Relaxed structures from a DFT study of these cases:
- bis(ethylcyclopentadienyl)ruthenium adsorbed on a full inhibitor layer of (dimethylamino)trimethylsilane (bound by SiMe3(NMe2) + H* → SiC3H9* + C2H7N; 2.7 per nm²) on amorphous WO3 with 4.1 OH per nm² (a model of tungsten's native oxide)
- the reaction O-H* + Ru(EtCp)2 → O-Ru(EtCp)* + EtCpH (Ru(EtCp)2 = bis(ethylcyclopentadienyl)ruthenium) at a full inhibitor layer of (dimethylamino)trimethylsilane (bound by SiMe3(NMe2) + H* → SiC3H9* + C2H7N; 2.7 per nm²) on amorphous WO3 with 4.1 OH per nm² (a model of tungsten's native oxide)
- the reaction O-[C3H9Si]* + Ru(EtCp)2 → O-Ru(EtCp)* + [C3H9Si]EtCp (Ru(EtCp)2 = bis(ethylcyclopentadienyl)ruthenium) at a full inhibitor layer of (dimethylamino)trimethylsilane (bound by SiMe3(NMe2) + H* → SiC3H9* + C2H7N; 2.7 per nm²) on amorphous WO3 with 4.1 OH per nm² (a model of tungsten's native oxide)
- bis(ethylcyclopentadienyl)ruthenium adsorbed on a full inhibitor layer of (dimethylamino)trimethylsilane (bound by SiMe3(NMe2) + H* → SiC3H9* + C2H7N; 2.7 per nm²), less one molecule per cell, on amorphous WO3 with 4.1 OH per nm² (a model of tungsten's native oxide)
- the reaction O-[C3H9Si]* + Ru(EtCp)2 → O-Ru(EtCp)* + [C3H9Si]EtCp (Ru(EtCp)2 = bis(ethylcyclopentadienyl)ruthenium) at a full inhibitor layer of (dimethylamino)trimethylsilane (bound by SiMe3(NMe2) + H* → SiC3H9* + C2H7N; 2.7 per nm²), less one molecule per cell, on amorphous WO3 with 4.1 OH per nm² (a model of tungsten's native oxide)
- the reaction O-H* + Ru(EtCp)2 → O-Ru(EtCp)* + EtCpH (Ru(EtCp)2 = bis(ethylcyclopentadienyl)ruthenium) at a full inhibitor layer of (dimethylamino)trimethylsilane (bound by SiMe3(NMe2) + H* → SiC3H9* + C2H7N; 2.7 per nm²), less one molecule per cell, on amorphous WO3 with 4.1 OH per nm² (a model of tungsten's native oxide)

They can include metastable forms and reference structures, such as a clean host or a free molecule. Learned potentials proposed many of the starting structures, and made any amorphous part.

A slab (C9H30O75Si3W24), relaxed in r2SCAN+rVV10 with the first 41 atoms held:
141
Lattice="13 0 0 -6.5 11.2583 0 0 0 27.5" pbc="T T F"
O 9.265 6.312 6
O 4.03 7.802 6.834
O 5.083 1.396 6.901
O 6.802 7.093 6.995
W 8.525 6.497 7.505
O 9.619 2.319 7.848
W 5.19 7.299 7.954
O -4.59 11.031 8.09
O 8.461 4.839 8.161
O -3.351 7.589 8.39
W 5.209 1.922 8.495
O -0.436 8.037 8.541
O 4.078 3.421 8.591
O 6.772 2.964 8.651
O 0 2.267 8.779
O 4.562 5.848 8.786
O 1.914 5.646 9.039
W 8.707 3.062 9.056
O 5.324 8.605 9.173
O 6.236 0.538 9.312
O -2.498 9.727 9.434
O 3.776 1.086 9.534
O 7.17 6.813 9.628
W -1.751 8.041 9.59
W 3.143 4.679 9.686
W -3.952 10.958 9.659
O -5.116 9.355 10.006
O -2.032 6.262 10.066
O 8.383 1.628 10.191
O 9.856 3.882 10.182
O 2.038 3.284 10.321
W 0.402 2.379 10.407
O 1.269 0.734 10.642
W 6.707 8.163 10.662
O -0.513 4.042 10.75
W 7.045 0.512 11.014
O 11.819 1.503 11.228
O 2.555 7.682 11.188
O 1.342 10.29 11.179
O 3.686 5.254 11.291
O -0.996 8.367 11.286
O 5.699 9.82 11.346
W -1.937 4.933 11.453
O 5.268 7.285 11.632
O 5.365 0.196 11.744
O -3.505 10.388 11.784
O 9.235 5.734 11.986
O 7.733 7.872 12.196
W 5.127 11.24 12.225
O -1.007 6.108 12.438
W 3.582 7.046 12.367
O 7.258 1.653 12.515
O 3.216 1.668 12.667
O 3.474 10.991 12.712
O 10.615 3.758 12.795
O 0.632 2.84 12.896
W 3.882 0.131 12.953
W -0.713 8.159 13.169
W 8.762 6.783 13.348
O -2.723 7.714 13.372
O 1.005 8.649 13.367
O 2.379 6.005 13.488
O 3.595 8.447 13.574
O 12.602 0.028 13.687
O -1.356 9.702 13.662
O 7.245 5.857 14.018
O 4.655 5.863 14.116
O 5.298 0.935 14.238
W 6.803 1.88 14.339
O 6.107 3.485 14.305
O 8.627 2.871 14.418
O 1.42 11.246 14.418
W 2.399 9.764 14.455
W 0.719 3.26 14.573
O 9.697 5.476 14.573
O -3.684 10.871 14.553
W 10.159 3.695 14.736
O 10.918 1.818 14.814
O 2.606 3.497 14.767
O -0.904 4.085 14.818
O -0.615 7.135 14.815
O 8.213 8.158 14.85
H -1.399 6.571 14.917
W 3.105 5.3 15.109
O 3.97 10.475 15.343
W 6.119 5.425 15.44
H 0.509 5.842 15.366
O 0.43 1.791 15.541
O 1.113 5.078 15.54
W -4.657 9.759 15.615
W 11.769 0.486 15.715
O 1.824 9.015 15.865
O 4.494 4.583 16.136
O 6.71 10.434 16.075
O 7.045 1.778 16.217
O 2.931 6.653 16.32
O 6.124 6.884 16.314
H -0.45 10.068 16.369
H 7.292 3.479 16.551
O 10.108 3.758 16.578
O 7.218 4.461 16.594
H -1.84 11.133 16.592
H -2.021 6.793 16.997
O -3.81 9.536 17.071
C -0.941 10.744 17.072
O 11.434 0.894 17.331
H -3.74 6.575 17.347
Si 6.669 0.871 17.588
H -0.054 4.413 17.642
H 3.836 9.252 17.579
C -2.73 6.369 17.711
H 2.126 10.658 17.746
H 0.338 6.787 17.818
H -1.265 10.157 17.935
Si -2.501 4.549 18.012
Si 2.791 7.05 17.97
H 0.761 8.478 18.057
H 4.919 2.501 18.186
H 5.004 8.092 18.209
C 8.265 0.261 18.31
H 9.047 1.022 18.277
C 1.016 7.46 18.346
C 3.973 8.439 18.292
C -0.748 4.079 18.416
H -0.663 2.994 18.51
H -2.602 6.922 18.646
C 5.778 2.066 18.705
H 2.626 4.67 18.675
H 4.309 5.21 18.67
C 3.286 5.513 18.898
H 6.423 2.886 19.028
H 8.298 4.227 19.055
C 9.323 3.961 19.32
H 3.818 8.844 19.295
H 1.636 11.208 19.35
H -0.437 4.533 19.36
H 0.831 7.339 19.417
H 9.381 2.882 19.467
H 5.411 1.558 19.6
H 3.221 5.703 19.973
H 9.559 4.441 20.273

A slab (C9H30O75Si3W24), relaxed in r2SCAN+rVV10 with the first 41 atoms held:
141
Lattice="13 0 0 -6.5 11.2583 0 0 0 27.5" pbc="T T F"
O 9.265 6.312 6
O 4.03 7.802 6.834
O 5.083 1.396 6.901
O 6.802 7.093 6.995
W 8.525 6.497 7.505
O 9.619 2.319 7.848
W 5.19 7.299 7.954
O -4.59 11.031 8.09
O 8.461 4.839 8.161
O -3.351 7.589 8.39
W 5.209 1.922 8.495
O -0.436 8.037 8.541
O 4.078 3.421 8.591
O 6.772 2.964 8.651
O 0 2.267 8.779
O 4.562 5.848 8.786
O 1.914 5.646 9.039
W 8.707 3.062 9.056
O 5.324 8.605 9.173
O 6.236 0.538 9.312
O -2.498 9.727 9.434
O 3.776 1.086 9.534
O 7.17 6.813 9.628
W -1.751 8.041 9.59
W 3.143 4.679 9.686
W -3.952 10.958 9.659
O -5.116 9.355 10.006
O -2.032 6.262 10.066
O 8.383 1.628 10.191
O 9.856 3.882 10.182
O 2.038 3.284 10.321
W 0.402 2.379 10.407
O 1.269 0.734 10.642
W 6.707 8.163 10.662
O -0.513 4.042 10.75
W 7.045 0.512 11.014
O 11.819 1.503 11.228
O 2.555 7.682 11.188
O 1.342 10.29 11.179
O 3.686 5.254 11.291
O -0.996 8.367 11.286
O 5.694 9.82 11.335
W -1.941 4.934 11.448
O 5.274 7.282 11.628
O 5.35 0.188 11.713
O -3.514 10.376 11.767
O 9.238 5.745 11.982
O 7.748 7.89 12.195
W 5.134 11.237 12.224
O -1.011 6.1 12.439
W 3.585 7.041 12.361
O 7.254 1.612 12.535
O 3.194 1.678 12.607
O 3.482 10.988 12.714
O 10.584 3.752 12.795
W 3.874 0.151 12.914
O 0.627 2.824 12.889
W -0.711 8.164 13.169
W 8.757 6.788 13.346
O -2.714 7.696 13.401
O 1.007 8.653 13.356
O 2.352 6.019 13.482
O 3.611 8.442 13.563
O 12.621 0.001 13.681
O -1.36 9.704 13.654
O 7.199 5.891 13.96
O 4.635 5.854 14.066
O 5.264 0.95 14.184
O 6.156 3.478 14.348
W 6.802 1.84 14.397
W 2.41 9.753 14.443
O 1.421 11.227 14.429
O 8.636 2.781 14.496
O -3.7 10.887 14.512
W 0.71 3.261 14.563
O 9.633 5.437 14.573
O 2.604 3.501 14.734
W 10.152 3.669 14.723
O 10.955 1.805 14.774
O -0.904 4.099 14.788
O -0.596 7.146 14.819
H -1.384 6.592 14.937
O 8.218 8.162 14.864
W 3.099 5.299 15.079
O 3.988 10.462 15.322
W 6.115 5.395 15.39
H 0.515 5.84 15.386
O 0.437 1.797 15.541
O 1.119 5.075 15.55
W -4.633 9.777 15.603
W 11.778 0.474 15.7
O 1.859 8.971 15.842
O 4.51 4.574 16.094
O 6.737 10.443 16.09
O 6.836 1.585 16.236
H -0.93 10.049 16.243
H 3.767 1.518 16.307
O 2.974 6.643 16.306
O 6.1 6.835 16.301
O 7.339 4.476 16.494
O 10.203 3.736 16.568
O -3.742 9.577 17.039
H 7.725 4.932 17.249
H -1.675 6.655 17.155
C -0.596 10.342 17.241
O 11.405 0.881 17.309
C 4.162 1.612 17.321
H -3.409 6.553 17.433
H 0.415 9.958 17.377
Si 5.885 0.921 17.454
H 4.135 2.668 17.591
H 0.148 4.181 17.645
H 4.8 8.642 17.61
H 0.55 7.78 17.663
C -2.435 6.248 17.826
H 3.299 9.56 17.803
Si 2.909 7.108 17.938
H 3.501 1.059 17.995
Si -2.297 4.4 18.022
H -1.258 9.862 17.966
C 3.853 8.689 18.151
H -0.535 2.737 18.414
C -0.569 3.827 18.388
C 1.116 7.221 18.407
H 0.678 6.228 18.504
H 4.78 5.624 18.632
H 3.235 4.772 18.732
H -2.303 6.748 18.789
C 3.727 5.734 18.895
H 7.695 1.056 19.133
C 6.665 1.412 19.068
H 6.67 2.496 19.193
H 8.508 4.079 19.179
H 4.081 8.83 19.211
H 9.558 2.675 19.341
C 9.543 3.766 19.327
H -0.251 4.202 19.365
H 1.005 7.73 19.369
H 6.107 0.983 19.904
H 3.667 5.959 19.964
H 9.855 4.122 20.312

A slab (C23H48O75RuSi3W24), relaxed in r2SCAN+rVV10 with the first 41 atoms held:
174
Lattice="13 0 0 -6.5 11.2583 0 0 0 32.5" pbc="T T F"
O 9.265 6.312 6
O 4.03 7.802 6.834
O 5.083 1.396 6.901
O 6.802 7.093 6.996
W 8.525 6.497 7.505
O 9.619 2.319 7.848
W 5.19 7.299 7.954
O -4.59 11.031 8.09
O 8.461 4.839 8.161
O -3.351 7.589 8.39
W 5.209 1.922 8.495
O -0.436 8.037 8.541
O 4.078 3.421 8.591
O 6.772 2.964 8.651
O 0 2.267 8.779
O 4.562 5.848 8.786
O 1.914 5.646 9.039
W 8.707 3.062 9.056
O 5.324 8.605 9.173
O 6.236 0.538 9.312
O -2.498 9.727 9.434
O 3.776 1.086 9.534
O 7.17 6.813 9.628
W -1.751 8.041 9.59
W 3.143 4.679 9.686
W -3.952 10.958 9.659
O -5.116 9.355 10.006
O -2.032 6.262 10.066
O 8.383 1.628 10.191
O 9.856 3.882 10.182
O 2.038 3.284 10.321
W 0.402 2.379 10.408
O 1.269 0.734 10.642
W 6.707 8.163 10.662
O -0.513 4.042 10.75
W 7.045 0.512 11.014
O 11.819 1.503 11.228
O 2.555 7.682 11.188
O 1.342 10.29 11.179
O 3.686 5.254 11.291
O -0.996 8.367 11.286
O 5.676 9.836 11.269
W -1.944 4.921 11.453
O 5.283 7.297 11.625
O 5.362 0.187 11.717
O -3.51 10.407 11.77
O 9.219 5.693 12.029
O 7.755 7.866 12.209
W 5.135 11.224 12.2
O -1.018 6.093 12.436
W 3.579 7.03 12.364
O 7.212 1.673 12.537
O 3.216 1.723 12.555
O 3.482 10.958 12.682
O 0.703 2.843 12.832
O 10.6 3.73 12.797
W 3.879 0.199 12.905
W -0.738 8.159 13.159
O 0.983 8.658 13.326
O 2.316 6.026 13.441
W 8.738 6.765 13.365
O -2.717 7.658 13.419
O 3.601 8.44 13.55
O -1.394 9.703 13.623
O 6.173 11.148 13.628
O 4.599 5.796 14.003
O 7.28 5.888 14.129
O 5.248 1.019 14.182
W 6.798 1.907 14.416
W 2.382 9.764 14.373
O 1.416 11.249 14.365
W 0.784 3.236 14.517
O -3.708 10.955 14.492
O 11.007 1.728 14.586
O 8.662 2.778 14.554
O 6.204 3.54 14.57
O 9.719 5.385 14.649
W 10.209 3.636 14.738
O 2.676 3.51 14.772
O -0.854 4.02 14.765
O -0.597 7.136 14.809
O 8.273 8.18 14.879
H -1.399 6.609 14.956
W 3.118 5.337 15.051
H 0.503 5.823 15.246
O 3.974 10.434 15.278
O 0.499 1.733 15.425
O 1.121 5.075 15.444
W 11.787 0.425 15.566
W 6.101 5.708 15.604
W -4.628 9.816 15.559
O 1.818 9.007 15.784
H -1.375 10.13 15.778
O 5.689 7.341 15.878
O 6.726 10.405 16.05
O 4.512 4.787 16.226
O 2.827 6.741 16.206
O 6.848 1.51 16.267
O 10.37 3.442 16.591
H 0.11 9.673 16.606
C -0.848 10.17 16.727
H 4.175 2.406 16.889
O 7.117 5.43 17.032
H -0.084 7.578 16.996
O -3.764 9.675 17.023
H 3.459 0.809 17.066
O 11.454 0.887 17.173
Si 5.895 0.63 17.328
H 0.493 4.183 17.363
C 4.221 1.479 17.467
H 7.409 7.825 17.464
H -1.437 9.624 17.466
H 3.829 9.204 17.597
H -2.035 6.04 17.688
Si 2.283 7.24 17.722
H 0.331 2.475 17.831
C 0.437 7.213 17.876
C 0 3.491 18.04
H 8.203 3.385 18.125
Si -1.856 3.626 18.071
H 0.109 6.197 18.086
H 5.53 3.33 18.196
H 4.929 7.398 18.171
C 2.999 8.89 18.232
H 2.227 9.655 18.152
C 7.048 8.148 18.44
H 6.929 9.243 18.399
H 3.945 1.702 18.502
C -2.354 5.367 18.486
H 2.344 4.938 18.557
H 9.563 5.47 18.57
H 0.138 7.837 18.725
H 7.902 0.538 18.773
H 3.926 5.658 18.804
C 2.857 5.86 18.843
C 5.776 7.456 18.826
H -3.109 7.95 18.771
C 6.825 0.467 18.953
C 6.17 3.58 19.024
C 7.61 3.595 19.002
H 0.323 3.743 19.058
H 9.655 1.968 19.304
Ru 6.9 5.611 19.339
H 3.351 8.861 19.267
H 11.362 1.576 19.38
C 10.649 2.398 19.398
H -1.901 5.723 19.414
H -3.962 10.212 19.443
H 0.134 10.728 19.359
C 7.934 7.691 19.573
H 6.567 1.196 19.719
C -3.632 8.08 19.718
H 2.577 6.081 19.878
H 3.637 3.838 20.098
C 5.756 7.218 20.209
C -3.499 9.542 20.167
H -2.445 9.819 20.247
C 5.745 3.965 20.317
C 8.081 4.024 20.263
H 10.722 2.882 20.376
H -3.147 7.428 20.451
H 9.106 4.162 20.556
C 7.114 7.337 20.661
H 4.899 6.96 20.814
C 4.377 3.839 20.895
H 4.467 1.673 21.059
C 6.929 4.309 21.06
H -3.97 9.699 21.141
H 4.153 4.691 21.543
C 4.272 2.537 21.698
H 7.457 7.18 21.675
H 3.271 2.428 22.117
H 6.938 4.658 22.083
H 4.992 2.515 22.518
